Relaxed structures: amorphous As38Te34.1Se27.9

A learned potential made each cell by melting and quenching, and set its density. DFT then relaxed only the atoms.

A cell of the glass (As30Se22Te27), relaxed in r2SCAN-D3:
79
Lattice="13.6131 0 0 0 13.6131 0 0 0 13.6131" pbc="T T T"
Te 12.794 9.563 0.045
As 2.975 10.224 0.241
Se 8.131 0.683 0.663
Te 3.931 3.951 0.661
Te 13.466 3.862 1.308
As 6.824 8.321 1.354
Te 10.936 6.273 1.7
Te 0.629 12.742 1.821
Se 4.922 6.987 2.025
Te 9.968 11.38 2.109
Se 11.884 2.247 2.472
Te 4.282 13.46 2.503
Te 0.911 7.79 2.648
Te 2.188 3.376 2.744
Te 8.775 7.622 2.989
Se 7.79 11.364 3.488
Se 8.548 3.11 3.594
As 2.393 11.987 3.681
As 10.781 3.959 3.792
As 4.258 8.486 3.775
Te 5.907 0.606 4.532
As 2.521 6.853 4.54
As 13.356 9.054 4.634
Te 5.362 4.702 5.033
Se 6.135 8.012 5.302
As 7.925 4.416 5.534
Te 11.42 7.37 5.492
As 8.771 10.748 5.619
Se 0.037 0.869 5.698
As 4.26 2.36 5.651
As 10.13 12.875 5.696
As 2.239 13.561 5.734
Te 0.431 3.472 5.925
Se 1.503 8.388 6.129
Se 12.272 11.763 6.11
Te 11.334 3.297 6.331
Se 6.856 11.589 6.823
Te 7.875 2.325 7.174
As 4.796 8.333 7.264
Te 3.899 5.832 7.616
Te 1.951 11.763 7.683
As 12.319 6.491 7.827
Se 9.906 13.357 8.042
Te 5.257 2.125 8.058
Te 9.745 6.84 8.194
As 12.085 12.348 8.474
As 7.428 10.734 8.997
Se 2.021 1.971 9.105
Te 6.662 8.226 9.07
Te 13.14 8.555 9.355
Te 10.942 10.19 9.436
Se 2.349 6.981 9.478
As 5.31 11.977 9.607
As 2.594 13.374 9.777
As 13.387 2.262 10.038
As 7.176 4.716 10.017
Se 3.66 10.267 10.063
As 9.908 2.397 10.546
Se 9.357 5.644 10.531
Se 13.414 4.599 10.602
As 7.434 2.351 10.796
As 2.154 5.143 10.968
Se 10.116 0.055 11.181
As 0.765 12.728 11.476
Te 5.735 5.927 11.932
Se 8.616 8.916 12.036
Se 5.752 12.139 12.004
Se 0.295 1.351 12.21
As 4.809 9.891 12.207
As 1.416 9.058 12.33
Se 10.432 3.133 12.807
Te 11.727 7.178 12.831
Se 4.916 1.853 13.121
Te 2.048 6.615 13.163
As 7.838 6.904 13.201
As 7.196 2.697 13.261
Te 8.391 11.122 13.379
As 2.403 12.589 13.417
As 10.433 0.81 13.491

A cell of the glass (As30Se22Te27), relaxed in r2SCAN-D3:
79
Lattice="13.6131 0 0 0 13.6131 0 0 0 13.6131" pbc="T T T"
Te 1.337 3.128 0.153
As 9.38 1.378 0.259
As 9.101 11.135 0.885
Te 12.792 10.638 1.117
Te 5.989 0.114 1.362
Te 7.885 3.225 1.413
Te 2.084 8.021 1.375
Se 2.338 12.66 1.353
As 9.464 5.295 1.65
As 13.028 5.717 1.653
As 4.634 7.453 1.8
Te 12.208 13.211 1.779
Te 6.775 10.476 1.874
Se 11.404 3.981 2.053
As 9.527 13.276 2.081
Te 4.498 4.793 2.207
Te 1.579 2.179 2.686
Se 7.924 8.511 3.076
Te 12.175 7.568 3.356
Se 4.5 8.298 4.049
As 2.037 8.172 4.088
Se 1.413 10.511 4.051
Te 1.002 4.455 4.278
Se 10.643 10.346 4.414
Se 3.899 13.226 4.576
Se 7.051 11.635 4.763
Se 6.761 3.827 5.148
As 11.637 5.663 5.079
As 8.423 9.668 5.166
Se 9.915 2.715 5.639
As 3.188 11.174 5.597
Se 11.942 13.457 5.849
Te 9.245 6.677 5.922
Te 4.836 5.147 6.215
Te 0.79 2.595 6.32
Te 5.294 0.557 6.612
As 11.321 11.257 6.551
As 13.579 10.063 6.823
As 9.866 0.671 6.877
Se 12.929 6.37 7.008
As 8.203 3.746 7.073
As 7.091 12.29 7.097
Te 1.496 12.082 7.414
Te 3.007 7.96 7.499
As 10.411 8.1 7.841
As 1.887 4.274 7.993
Te 5.969 8.567 7.964
As 4.203 3.449 8.114
Se 5.214 11.065 8.069
Se 7.307 1.911 8.39
As 11.664 4.831 8.49
As 11.231 1.342 8.824
Te 8.543 9.6 8.906
Se 13.404 9.334 9.208
As 2.165 9.602 9.42
Te 11.07 12.451 9.537
Te 6.789 6 9.67
Se 10.356 6.538 9.658
Se 1.155 3.06 9.937
As 4.377 5.038 10.021
Te 9.424 2.634 10.241
As 13.192 4.833 10.464
Se 0.641 13.248 11.531
Te 2.572 7.978 11.611
Se 3.902 12.344 11.837
Te 11.693 3.232 11.941
Te 5.031 3.332 11.887
Te 5.054 9.102 12.05
As 11.899 12.868 12.008
As 6.433 6.829 12.234
Te 8.207 11.878 12.157
Se 11.887 10.474 12.301
As 7.337 0.619 12.752
As 9.932 5.867 12.862
Se 8.436 7.917 12.914
As 1.743 11.576 12.851
Se 12.07 6.885 13.265
As 3.454 4.745 13.439
As 3.77 0.406 13.572

A cell of the glass (As30Se22Te27), relaxed in r2SCAN-D3:
79
Lattice="13.6131 0 0 0 13.6131 0 0 0 13.6131" pbc="T T T"
As 9.714 13.345 0.007
As 3.517 7.167 0.368
As 6.767 2.494 0.476
Te 11.895 5.063 0.533
Te 2.273 1.136 0.657
Te 2.222 3.974 0.753
Te 0.574 8.137 0.772
As 10.542 11.21 0.95
As 0.559 10.786 1.03
Se 2.813 11.366 1.01
Se 8.322 4.192 1.062
As 11.63 2.716 1.688
Te 4.697 9.188 1.938
Te 8.165 10.542 1.947
Te 7.11 13.028 2.446
Se 5.52 2.821 2.518
As 3.956 0.971 2.696
Te 6.449 6.969 2.714
As 9.362 2.937 2.852
Se 11.397 8.368 2.901
Te 11.584 12.56 2.933
As 13.401 10.688 3.442
Se 12.92 3.487 3.585
Te 2.525 6.472 3.915
Se 2.755 2.517 4.129
Se 9.626 4.972 4.077
As 0.579 1.453 4.163
As 3.643 8.762 4.387
Se 1.724 12.005 4.366
Te 10.065 9.078 4.901
Te 0.131 7.224 5.041
As 5.99 8.055 5.098
As 7.375 12.794 5.077
Se 10.557 1.703 5.492
Se 5.269 11.659 5.58
Te 6.651 1.556 5.924
As 10.945 4.074 5.899
Te 5.675 5.747 6.219
As 1.103 10.909 6.393
Te 12.437 12.386 6.513
Te 0.553 1.55 6.817
Te 2.267 3.801 6.98
Te 10.684 7.491 7.016
As 4.339 13.225 7.161
As 8.955 1.734 7.305
As 1.09 7.443 7.507
Se 9.201 4.049 7.704
Se 2.535 11.818 8.086
Se 12.743 8.492 8.334
Se 4.383 8.886 8.256
Se 9.115 11.935 8.397
As 6.529 10.011 8.521
Se 0.913 5.245 8.611
As 5.116 6.578 8.665
As 11.225 13.14 8.737
Se 4.634 2.634 9.113
Se 7.406 7.088 9.233
As 5.664 12.354 9.18
As 12.247 3.289 9.706
As 7.854 13.508 9.812
Se 1.369 0.973 10.281
Se 11.655 5.542 10.313
Te 6.782 3.046 10.563
Te 12.343 11.798 10.625
As 7.121 8.97 10.736
Se 9.548 9.162 10.778
As 3.591 1.52 11.032
Se 4.2 12.617 11.003
Te 10.359 1.92 11.083
As 0.168 2.65 11.603
Te 3.339 8.108 11.597
Te 2.003 4.496 11.656
Te 0.524 8.415 11.669
As 10.159 5.148 12.151
Te 7.682 12.368 12.187
As 11.81 0.147 12.37
As 5.37 3.926 12.602
Te 10.011 7.748 12.853
Te 6.052 6.446 12.977

A cell of the glass (As30Se22Te27), relaxed in r2SCAN-D3:
79
Lattice="13.6131 0 0 0 13.6131 0 0 0 13.6131" pbc="T T T"
Te 5.28 1.093 0.349
Te 0.641 8.136 0.7
Se 11.398 5.744 0.819
As 4.857 12.06 0.843
Te 12.327 1.071 0.966
Te 1.409 1.867 1.218
Te 9.768 9.314 1.205
Te 3.2 4.688 1.462
Se 5.497 5.919 1.611
As 9.92 4.086 1.741
As 13.242 10.973 1.739
Te 7.564 1.436 1.915
As 2.775 9.004 2.001
As 6.805 11.811 2.372
Se 12.186 12.948 2.784
Te 5.893 9.37 2.894
Te 1.934 11.38 2.93
As 13.378 7.575 3.211
As 5.312 1.495 3.448
Te 8.74 5.983 3.382
Se 12.206 9.63 3.534
As 6.273 5.005 3.696
Te 1.862 1.87 3.943
Se 5.308 12.797 4.039
Te 2.208 4.784 4.055
Se 2.058 7.922 4.06
Se 9.527 1.883 4.257
As 12.021 2.142 4.468
Se 12.026 4.576 4.47
As 7.198 8.48 5.091
Se 5.547 6.712 5.273
Se 10.183 12.235 5.318
As 9.892 4.738 5.605
Te 6.108 2.17 6.15
As 9.629 0.707 6.382
Te 5.621 10.111 6.386
As 9.203 10.589 6.723
Se 3.601 12.965 6.678
As 12.846 9.963 6.838
Se 11.756 1.802 6.858
Se 13.564 12.222 6.879
Te 10.963 6.669 6.951
Se 1.008 6.971 7.332
As 4.031 1.556 7.592
As 7.271 5.278 7.879
Se 3.813 4.737 7.958
Se 2.594 9.977 8.002
As 0.537 3.749 8.337
Se 10.938 10.021 8.335
As 7.938 12.063 8.271
As 1.938 12.248 8.305
Te 8.686 7.451 8.354
As 0.583 8.906 8.709
As 5.235 6.442 8.808
Te 6.339 10.101 9.048
As 1.894 5.629 9.202
As 7.541 1.501 9.285
As 12.138 4.455 9.695
Te 8.363 3.929 9.85
As 9.887 12.482 9.806
Te 5.064 1.164 10.088
Te 0.955 1.831 10.133
Te 13.311 12.022 10.772
As 13.161 6.338 10.903
Se 8.765 0.596 11.152
As 9.516 10.527 11.305
As 3.204 10.706 11.406
Te 3.355 3.954 11.487
Te 5.26 5.883 11.463
As 12.913 3.135 11.682
Te 12.014 9.764 11.691
Se 2.383 8.62 11.958
Se 0.745 4.973 12.482
As 9.878 5.954 12.534
Se 5.427 10.836 12.517
Te 1.536 12.347 12.79
Se 8.656 3.991 13.327
Te 8.02 7.591 13.534
Te 9.106 11.719 13.609

A cell of the glass (As30Se22Te27), relaxed in r2SCAN-D3:
79
Lattice="13.6131 0 0 0 13.6131 0 0 0 13.6131" pbc="T T T"
As 8.247 2.687 0.097
Te 13.085 6.342 0.474
Se 4.641 6.123 0.721
As 12.291 11.446 0.69
Te 9.911 4.601 0.876
Te 9.735 11.057 0.949
As 11.601 8.297 1.507
Te 4.544 9.559 1.468
As 12.25 0.149 1.609
As 2.354 1.694 1.801
Se 0.302 3.007 1.865
As 3.026 7.471 1.892
As 9.766 13.514 1.961
As 13.519 9.743 2.149
As 6.257 5.627 2.516
Se 2.888 11.2 2.544
As 1.627 4.883 2.575
Se 7.627 7.644 2.794
Se 10.296 3.117 3.008
As 3.633 3.395 3.037
Se 6.602 11.745 3.07
As 4.485 12.963 3.052
Se 6.876 1.674 3.175
Te 11.088 7.052 3.735
Te 13.447 13.412 3.855
As 8.206 3.446 4.164
Se 9.851 13.065 4.307
Se 5.051 6.172 4.527
Te 13.045 10.687 4.554
As 7.505 13.428 4.597
Te 13.495 7.517 4.949
As 6.433 8.179 4.858
Se 2.562 2.572 5.028
As 1.451 4.823 5.089
Se 3.841 12.819 5.397
Te 12.75 3.822 5.731
Se 9.675 9.102 6.026
Se 9.029 2.354 6.12
As 8.335 7.092 6.062
As 5.455 0.214 6.884
Te 5.136 2.889 6.879
Se 7.047 11.043 7.238
Se 12.81 12.538 7.487
Te 2.079 9.223 7.655
As 7.555 3.375 7.798
Se 2.317 5.245 7.95
Se 1.503 1.762 8.102
Te 12.344 7.363 8.059
As 0.089 3.754 8.19
As 4.596 8.718 8.249
As 8.777 9.666 8.248
Se 7.785 7.485 8.401
Te 11.391 2.007 8.729
Se 4.055 12.862 8.656
As 1.157 7.175 9.03
As 12.265 10.752 9.012
As 5.483 10.96 9.072
As 13.462 0.457 9.227
Te 7.915 1.168 9.182
Te 2.885 4.511 10.563
Te 0.808 10.741 10.609
Se 10.98 11.962 10.723
As 5.937 1.645 10.78
Te 4.592 7.844 10.774
Te 11.784 7.856 10.847
As 11.297 2.984 11.195
Te 9.74 6.047 11.369
As 0.592 4.832 11.533
Te 6.795 9.431 11.497
Te 2.569 0.384 11.876
Te 6.819 3.913 11.903
Se 13.495 2.551 11.951
As 12.948 12.439 12.013
Te 6.873 13.274 12.213
Te 9.901 1.099 12.417
Te 4.321 12.104 12.705
Te 8.129 7.536 13.01
Se 3.337 2.352 13.305
Te 1.596 7.91 13.328

A cell of the glass (As30Se22Te27), relaxed in r2SCAN-D3:
79
Lattice="13.6131 0 0 0 13.6131 0 0 0 13.6131" pbc="T T T"
As 0.803 0.748 0.145
As 5.138 4.483 0.242
Se 6.236 10.022 0.226
Se 8.858 4.159 0.371
Se 0.902 6.804 0.462
As 8.494 6.504 0.6
As 4.463 0.766 1.048
Se 1.909 3.545 1.102
As 0.983 10.844 1.141
Se 8.952 11.95 1.196
Se 12.291 11.453 1.532
Se 10.895 1.454 1.84
Se 5.626 2.695 1.814
Te 6.129 6.309 1.819
As 6.724 11.566 1.989
Te 11.378 5.369 2.556
Te 11.437 8.105 2.851
As 12.932 1.389 3.089
Se 1.741 12.214 3.051
As 9.82 13.25 3.051
Te 0.499 8.096 3.478
As 13.03 12.491 3.608
Se 7.883 0.883 3.746
Te 7.362 9.615 3.668
Te 3.295 6.032 3.822
Te 9.597 3.967 4.218
Te 1.188 4.415 4.635
Te 4.827 9.367 4.697
Se 4.897 0.313 4.948
As 8.114 5.848 5.223
Se 12.117 1.883 5.34
As 7.03 12.932 5.395
Se 6.499 4.083 5.495
Te 10.83 11.441 5.812
Te 0.752 0.67 6.028
Te 0.719 9.404 5.978
As 3.044 3.228 6.065
As 4.503 5.303 6.091
As 3.596 12.685 6.52
Te 11.791 8.948 6.87
Se 4.915 10.671 6.893
Te 11.946 5.776 7.096
Se 8.729 10.561 7.07
As 9.123 6.316 7.533
Te 7.585 0.646 7.635
Te 2.611 7.374 7.953
As 10.462 2.966 8.213
As 2.121 3.692 8.3
Te 6.618 7.438 8.305
As 0.634 1.662 8.441
Se 8.588 4.356 8.774
Te 0.846 11.461 8.836
As 8.819 12.228 8.768
Te 4.294 0.061 8.922
Te 4.543 3.244 9.225
As 12.355 4.243 9.185
As 11.095 13.336 9.184
Te 4.562 6.228 9.727
As 1.811 0.007 9.837
Te 0.701 7.424 9.909
Se 9.973 1.595 10.16
As 12.062 10.285 10.414
Se 6.052 10.443 10.405
Te 9.562 9.084 10.86
As 8.211 11.26 11.089
Te 11.169 5.179 11.298
As 1.666 9.404 11.324
Se 11.456 12.42 11.363
Te 7.533 6.552 11.744
Se 13.226 1.858 11.908
As 4.888 11.357 12.305
As 7.077 4.011 12.372
Se 13.081 9.321 12.383
Te 5.905 0.167 12.493
As 1.318 4.838 12.771
Se 1.555 12.274 12.842
As 12.655 3.917 13.063
As 2.848 1.935 13.193
Te 2.942 8.107 13.362
